Relaxed point defects in Ba4MgAg3 (Pmm2)

Each is one defect in a periodic cell, named by the atoms that it adds and removes. Nearby atoms may have rearranged, and its site needn't be the most stable one. Unless it was free, the lattice is the bulk crystal's, which may come from another functional.

One Ag vacancy (Ag17Ba24Mg6, net moment 0.3 μB), relaxed in r2SCAN:
47
Lattice="0 9.9737 0 0 0 12.8495 14.4061 0 25.6989" pbc="T T T"
Ba 0.077 2.493 3.392
Ba 2.401 5.007 6.167
Ba 2.401 9.953 6.167
Ag -0.001 2.493 7.304
Mg 4.822 4.999 8.851
Mg 4.822 9.962 8.851
Ba 2.401 2.493 9.867
Ba 2.401 7.48 10.006
Ba 4.811 5.02 12.874
Ba 4.811 9.94 12.874
Ag 7.157 2.493 13.799
Ag 2.401 7.48 13.777
Ag 7.201 7.48 13.788
Ag 7.192 0.012 15.375
Ag 7.192 4.975 15.375
Ag 2.401 5.101 15.46
Ag 2.401 9.859 15.46
Ba 4.725 2.493 16.242
Ba 4.839 7.48 16.275
Ba 7.209 0.016 19
Ba 7.209 4.971 19
Ag 4.803 2.493 20.154
Ag 9.604 2.493 20.182
Ag 4.83 7.48 20.18
Ag 9.604 7.48 20.184
Mg 9.604 0.014 21.701
Mg 9.604 4.972 21.701
Ba 7.186 2.493 22.886
Ba 12.022 2.493 22.886
Ba 7.221 7.48 22.87
Ba 11.987 7.48 22.87
Ba 9.604 0.013 25.729
Ba 9.604 4.974 25.729
Ba 14.398 5.02 25.723
Ba 14.398 9.94 25.723
Ag 12.051 2.493 26.649
Ag 12.007 7.48 26.638
Ag 12.016 0.012 28.224
Ag 12.016 4.975 28.224
Ba 9.604 2.493 29.105
Ba 9.604 7.48 29.108
Ba 14.369 7.48 29.125
Ba 11.999 0.016 31.849
Ba 11.999 4.971 31.849
Ag 14.378 7.48 33.03
Mg 14.387 4.999 34.55
Mg 14.387 9.962 34.55
